Relaxed surfaces of STa7Si5As6 (P-4m2)

Miller indices refer to the conventional cell with roughly a = 3.4 Å, c = 50.2 Å. A slab's termination, or an adsorbate's site, needn't be the most stable one. Unless it was free, the lattice is the bulk crystal's, which may come from another functional.

A (001) slab (12 As, 2 S, 10 Si and 14 Ta atoms), relaxed in r2SCAN:
38
Lattice="3.4861 0 0 0 3.4861 0 0 0 63.8059" pbc="T T F"
S 1.743 0 7.351
Ta 0 1.743 8.388
Si 0 0 10.352
Si 1.743 1.743 10.352
Ta 1.743 0 12.356
As 0 1.743 13.423
As 1.743 0 15.165
Ta 0 1.743 16.232
Si 0 0 18.24
Si 1.743 1.743 18.242
Ta 1.743 0 20.245
As 0 1.743 21.242
Ta 0 0 23.182
As 1.743 1.743 24.139
Ta 0 1.743 26.085
As 1.743 0 27.089
As 0 1.743 28.828
Ta 1.743 0 29.891
Si 0 0 31.903
Si 1.743 1.743 31.903
Ta 0 1.743 33.915
As 1.743 0 34.977
As 0 1.743 36.717
Ta 1.743 0 37.721
As 1.743 1.743 39.667
Ta 0 0 40.624
As 1.743 0 42.564
Ta 0 1.743 43.561
Si 0 0 45.566
Si 1.743 1.743 45.564
Ta 1.743 0 47.574
As 0 1.743 48.641
As 1.743 0 50.382
Ta 0 1.743 51.45
Si 0 0 53.454
Si 1.743 1.743 53.454
Ta 1.743 0 55.418
S 0 1.743 56.455

A (001) slab with H added as an adsorbate (48 As, 1 H, 8 S, 40 Si and 56 Ta atoms), relaxed in r2SCAN with the first 80 atoms held:
153
Lattice="6.9722 0 0 0 6.9722 0 0 0 63.8059" pbc="T T F"
S 1.743 0 6.101
S 5.229 0 6.101
S 1.743 3.486 6.101
S 5.229 3.486 6.101
Ta 0 1.743 7.138
Ta 3.486 1.743 7.138
Ta 0 5.229 7.138
Ta 3.486 5.229 7.138
Si 0 0 9.102
Si 3.486 0 9.102
Si 1.743 1.743 9.102
Si 5.229 1.743 9.102
Si 0 3.486 9.102
Si 3.486 3.486 9.102
Si 1.743 5.229 9.102
Si 5.229 5.229 9.102
Ta 1.743 0 11.106
Ta 5.229 0 11.106
Ta 1.743 3.486 11.106
Ta 5.229 3.486 11.106
As 0 1.743 12.173
As 3.486 1.743 12.173
As 0 5.229 12.173
As 3.486 5.229 12.173
As 1.743 0 13.915
As 5.229 0 13.915
As 1.743 3.486 13.915
As 5.229 3.486 13.915
Ta 0 1.743 14.982
Ta 3.486 1.743 14.982
Ta 0 5.229 14.982
Ta 3.486 5.229 14.982
Si 0 0 16.99
Si 3.486 0 16.99
Si 1.743 1.743 16.992
Si 5.229 1.743 16.992
Si 0 3.486 16.99
Si 3.486 3.486 16.99
Si 1.743 5.229 16.992
Si 5.229 5.229 16.992
Ta 1.743 0 18.995
Ta 5.229 0 18.995
Ta 1.743 3.486 18.995
Ta 5.229 3.486 18.995
As 0 1.743 19.992
As 3.486 1.743 19.992
As 0 5.229 19.992
As 3.486 5.229 19.992
Ta 0 0 21.932
Ta 3.486 0 21.932
Ta 0 3.486 21.932
Ta 3.486 3.486 21.932
As 1.743 1.743 22.889
As 5.229 1.743 22.889
As 1.743 5.229 22.889
As 5.229 5.229 22.889
Ta 0 1.743 24.835
Ta 3.486 1.743 24.835
Ta 0 5.229 24.835
Ta 3.486 5.229 24.835
As 1.743 0 25.839
As 5.229 0 25.839
As 1.743 3.486 25.839
As 5.229 3.486 25.839
As 0 1.743 27.578
As 3.486 1.743 27.578
As 0 5.229 27.578
As 3.486 5.229 27.578
Ta 1.743 0 28.641
Ta 5.229 0 28.641
Ta 1.743 3.486 28.641
Ta 5.229 3.486 28.641
Si 0 0 30.653
Si 3.486 0 30.653
Si 1.743 1.743 30.653
Si 5.229 1.743 30.653
Si 0 3.486 30.653
Si 3.486 3.486 30.653
Si 1.743 5.229 30.653
Si 5.229 5.229 30.653
Ta 0 1.743 32.667
Ta 3.486 1.743 32.667
Ta 0 5.229 32.667
Ta 3.486 5.229 32.667
As 1.743 0 33.728
As 5.229 0 33.728
As 1.743 3.486 33.728
As 5.229 3.486 33.728
As 0 1.743 35.47
As 3.486 1.743 35.47
As 0 5.229 35.47
As 3.486 5.229 35.47
Ta 1.743 0 36.474
Ta 5.229 0 36.474
Ta 1.743 3.486 36.474
Ta 5.229 3.486 36.474
As 1.743 1.743 38.422
As 5.229 1.743 38.422
As 1.743 5.229 38.422
As 5.229 5.229 38.422
Ta 0 0 39.381
Ta 3.486 0 39.381
Ta 0 3.486 39.381
Ta 3.486 3.486 39.381
As 1.743 0 41.325
As 5.229 0 41.325
As 1.743 3.486 41.325
As 5.229 3.486 41.325
Ta 0 1.743 42.324
Ta 3.486 1.743 42.324
Ta 0 5.229 42.324
Ta 3.486 5.229 42.324
Si 0 0 44.331
Si 3.486 0 44.331
Si 1.743 1.743 44.328
Si 5.229 1.743 44.328
Si 0 3.486 44.331
Si 3.486 3.486 44.331
Si 1.743 5.229 44.328
Si 5.229 5.229 44.328
Ta 1.743 0 46.339
Ta 5.229 0 46.337
Ta 1.743 3.486 46.337
Ta 5.229 3.486 46.338
As 0 1.743 47.408
As 3.486 1.743 47.408
As 0 5.229 47.408
As 3.486 5.229 47.408
As 1.743 0 49.157
As 5.229 0 49.151
As 1.743 3.486 49.151
As 5.229 3.486 49.152
Ta 0.001 1.742 50.221
Ta 3.485 1.742 50.221
Ta 0.001 5.23 50.221
Ta 3.485 5.23 50.221
Si 0.001 0 52.235
Si 3.485 0 52.235
Si 1.743 1.742 52.234
Si 5.229 1.738 52.218
Si 0.006 3.486 52.219
Si 3.481 3.486 52.219
Si 1.743 5.23 52.234
Si 5.229 5.235 52.218
Ta 5.229 0 54.203
Ta 1.743 3.486 54.203
Ta 5.229 3.486 54.186
Ta 1.743 0 54.272
S 3.523 1.78 55.224
S 6.935 1.78 55.224
S 3.523 5.192 55.224
S 6.935 5.192 55.224
H 1.743 0 56.047

A (001) slab with CO added as an adsorbate (48 As, 1 C, 1 O, 8 S, 40 Si and 56 Ta atoms), relaxed in r2SCAN with the first 80 atoms held:
154
Lattice="6.9722 0 0 0 6.9722 0 0 0 63.8059" pbc="T T F"
S 1.743 0 6.101
S 5.229 0 6.101
S 1.743 3.486 6.101
S 5.229 3.486 6.101
Ta 0 1.743 7.138
Ta 3.486 1.743 7.138
Ta 0 5.229 7.138
Ta 3.486 5.229 7.138
Si 0 0 9.102
Si 3.486 0 9.102
Si 1.743 1.743 9.102
Si 5.229 1.743 9.102
Si 0 3.486 9.102
Si 3.486 3.486 9.102
Si 1.743 5.229 9.102
Si 5.229 5.229 9.102
Ta 1.743 0 11.106
Ta 5.229 0 11.106
Ta 1.743 3.486 11.106
Ta 5.229 3.486 11.106
As 0 1.743 12.173
As 3.486 1.743 12.173
As 0 5.229 12.173
As 3.486 5.229 12.173
As 1.743 0 13.915
As 5.229 0 13.915
As 1.743 3.486 13.915
As 5.229 3.486 13.915
Ta 0 1.743 14.982
Ta 3.486 1.743 14.982
Ta 0 5.229 14.982
Ta 3.486 5.229 14.982
Si 0 0 16.99
Si 3.486 0 16.99
Si 1.743 1.743 16.992
Si 5.229 1.743 16.992
Si 0 3.486 16.99
Si 3.486 3.486 16.99
Si 1.743 5.229 16.992
Si 5.229 5.229 16.992
Ta 1.743 0 18.995
Ta 5.229 0 18.995
Ta 1.743 3.486 18.995
Ta 5.229 3.486 18.995
As 0 1.743 19.992
As 3.486 1.743 19.992
As 0 5.229 19.992
As 3.486 5.229 19.992
Ta 0 0 21.932
Ta 3.486 0 21.932
Ta 0 3.486 21.932
Ta 3.486 3.486 21.932
As 1.743 1.743 22.889
As 5.229 1.743 22.889
As 1.743 5.229 22.889
As 5.229 5.229 22.889
Ta 0 1.743 24.835
Ta 3.486 1.743 24.835
Ta 0 5.229 24.835
Ta 3.486 5.229 24.835
As 1.743 0 25.839
As 5.229 0 25.839
As 1.743 3.486 25.839
As 5.229 3.486 25.839
As 0 1.743 27.578
As 3.486 1.743 27.578
As 0 5.229 27.578
As 3.486 5.229 27.578
Ta 1.743 0 28.641
Ta 5.229 0 28.641
Ta 1.743 3.486 28.641
Ta 5.229 3.486 28.641
Si 0 0 30.653
Si 3.486 0 30.653
Si 1.743 1.743 30.653
Si 5.229 1.743 30.653
Si 0 3.486 30.653
Si 3.486 3.486 30.653
Si 1.743 5.229 30.653
Si 5.229 5.229 30.653
Ta 0 1.743 32.666
Ta 3.486 1.743 32.666
Ta 0 5.229 32.666
Ta 3.486 5.229 32.666
As 1.743 0 33.727
As 5.229 0 33.727
As 1.743 3.486 33.727
As 5.229 3.486 33.727
As 0 1.743 35.468
As 3.486 1.743 35.468
As 0 5.229 35.468
As 3.486 5.229 35.468
Ta 1.743 0 36.472
Ta 5.229 0 36.472
Ta 1.743 3.486 36.472
Ta 5.229 3.486 36.472
As 1.743 1.743 38.419
As 5.229 1.743 38.419
As 1.743 5.229 38.419
As 5.229 5.229 38.419
Ta 0 0 39.378
Ta 3.486 0 39.378
Ta 0 3.486 39.378
Ta 3.486 3.486 39.378
As 1.743 0 41.321
As 5.229 0 41.321
As 1.743 3.486 41.321
As 5.229 3.486 41.32
Ta 0 1.743 42.32
Ta 3.486 1.743 42.32
Ta 0 5.229 42.32
Ta 3.486 5.229 42.32
Si 0 0 44.325
Si 3.486 0 44.325
Si 1.743 1.743 44.323
Si 5.229 1.743 44.323
Si 0 3.486 44.325
Si 3.486 3.486 44.325
Si 1.743 5.229 44.323
Si 5.229 5.229 44.323
Ta 1.743 0 46.332
Ta 5.229 0 46.332
Ta 1.743 3.486 46.331
Ta 5.229 3.486 46.333
As 0 1.743 47.401
As 3.486 1.743 47.401
As 0 5.229 47.401
As 3.486 5.229 47.401
As 1.743 0 49.149
As 5.229 0 49.144
As 1.743 3.486 49.144
As 5.229 3.486 49.151
Ta 0.004 1.739 50.215
Ta 3.482 1.739 50.215
Ta 0.004 5.233 50.215
Ta 3.482 5.233 50.215
Si 0.003 0 52.23
Si 3.483 0 52.23
Si 1.743 1.74 52.229
Si 5.229 1.736 52.203
Si 0.007 3.486 52.204
Si 3.479 3.486 52.204
Si 1.743 5.232 52.229
Si 5.229 5.236 52.203
Ta 5.229 0 54.183
Ta 1.743 3.486 54.183
Ta 5.229 3.486 54.16
Ta 1.743 0 54.258
S 3.549 1.806 55.221
S 6.909 1.806 55.221
S 3.549 5.166 55.221
S 6.909 5.166 55.221
C 1.743 0 56.472
O 1.743 0 57.605

A (001) slab with CO added as an adsorbate (48 As, 1 C, 1 O, 8 S, 40 Si and 56 Ta atoms), relaxed in r2SCAN with the first 80 atoms held:
154
Lattice="6.9722 0 0 0 6.9722 0 0 0 63.8059" pbc="T T F"
S 1.743 0 6.101
S 5.229 0 6.101
S 1.743 3.486 6.101
S 5.229 3.486 6.101
Ta 0 1.743 7.138
Ta 3.486 1.743 7.138
Ta 0 5.229 7.138
Ta 3.486 5.229 7.138
Si 0 0 9.102
Si 3.486 0 9.102
Si 1.743 1.743 9.102
Si 5.229 1.743 9.102
Si 0 3.486 9.102
Si 3.486 3.486 9.102
Si 1.743 5.229 9.102
Si 5.229 5.229 9.102
Ta 1.743 0 11.106
Ta 5.229 0 11.106
Ta 1.743 3.486 11.106
Ta 5.229 3.486 11.106
As 0 1.743 12.173
As 3.486 1.743 12.173
As 0 5.229 12.173
As 3.486 5.229 12.173
As 1.743 0 13.915
As 5.229 0 13.915
As 1.743 3.486 13.915
As 5.229 3.486 13.915
Ta 0 1.743 14.982
Ta 3.486 1.743 14.982
Ta 0 5.229 14.982
Ta 3.486 5.229 14.982
Si 0 0 16.99
Si 3.486 0 16.99
Si 1.743 1.743 16.992
Si 5.229 1.743 16.992
Si 0 3.486 16.99
Si 3.486 3.486 16.99
Si 1.743 5.229 16.992
Si 5.229 5.229 16.992
Ta 1.743 0 18.995
Ta 5.229 0 18.995
Ta 1.743 3.486 18.995
Ta 5.229 3.486 18.995
As 0 1.743 19.992
As 3.486 1.743 19.992
As 0 5.229 19.992
As 3.486 5.229 19.992
Ta 0 0 21.932
Ta 3.486 0 21.932
Ta 0 3.486 21.932
Ta 3.486 3.486 21.932
As 1.743 1.743 22.889
As 5.229 1.743 22.889
As 1.743 5.229 22.889
As 5.229 5.229 22.889
Ta 0 1.743 24.835
Ta 3.486 1.743 24.835
Ta 0 5.229 24.835
Ta 3.486 5.229 24.835
As 1.743 0 25.839
As 5.229 0 25.839
As 1.743 3.486 25.839
As 5.229 3.486 25.839
As 0 1.743 27.578
As 3.486 1.743 27.578
As 0 5.229 27.578
As 3.486 5.229 27.578
Ta 1.743 0 28.641
Ta 5.229 0 28.641
Ta 1.743 3.486 28.641
Ta 5.229 3.486 28.641
Si 0 0 30.653
Si 3.486 0 30.653
Si 1.743 1.743 30.653
Si 5.229 1.743 30.653
Si 0 3.486 30.653
Si 3.486 3.486 30.653
Si 1.743 5.229 30.653
Si 5.229 5.229 30.653
Ta 0 1.743 32.666
Ta 3.486 1.743 32.666
Ta 0 5.229 32.666
Ta 3.486 5.229 32.666
As 1.743 0 33.728
As 5.229 0 33.727
As 1.743 3.486 33.728
As 5.229 3.486 33.727
As 0 1.743 35.468
As 3.486 1.743 35.468
As 0 5.229 35.468
As 3.486 5.229 35.468
Ta 1.743 0 36.472
Ta 5.229 0 36.472
Ta 1.743 3.486 36.472
Ta 5.229 3.486 36.472
As 1.743 1.743 38.419
As 5.229 1.743 38.419
As 1.743 5.229 38.419
As 5.229 5.229 38.419
Ta 0 0 39.378
Ta 3.486 0 39.378
Ta 0 3.486 39.378
Ta 3.486 3.486 39.378
As 1.743 0 41.321
As 5.229 0 41.321
As 1.743 3.486 41.321
As 5.229 3.486 41.321
Ta 0 1.743 42.32
Ta 3.486 1.743 42.32
Ta 0 5.23 42.32
Ta 3.486 5.23 42.32
Si 0 0 44.326
Si 3.486 0 44.326
Si 1.743 1.743 44.324
Si 5.229 1.743 44.324
Si 0 3.487 44.326
Si 3.486 3.487 44.326
Si 1.743 5.23 44.324
Si 5.229 5.23 44.324
Ta 1.743 0 46.332
Ta 5.229 0 46.332
Ta 1.743 3.486 46.332
Ta 5.229 3.486 46.332
As 0 1.743 47.403
As 3.486 1.743 47.403
As 0 5.23 47.403
As 3.486 5.23 47.403
As 1.743 0.001 49.148
As 5.229 0 49.148
As 1.743 3.486 49.148
As 5.229 3.486 49.148
Ta 0 1.743 50.215
Ta 3.485 1.743 50.215
Ta 0 5.23 50.215
Ta 3.485 5.23 50.215
Si 0 0 52.224
Si 3.485 0 52.224
Si 1.742 1.742 52.223
Si 5.229 1.743 52.221
Si 0 3.486 52.221
Si 3.485 3.486 52.221
Si 1.742 5.23 52.222
Si 5.229 5.23 52.22
Ta 1.742 3.488 54.18
Ta 5.229 3.489 54.179
Ta 1.742 6.971 54.182
Ta 5.229 6.97 54.18
S 3.489 1.747 55.227
S 6.968 1.748 55.227
S 3.49 5.226 55.227
S 6.967 5.226 55.227
C 1.763 0.378 58.057
O 1.823 1.133 58.892
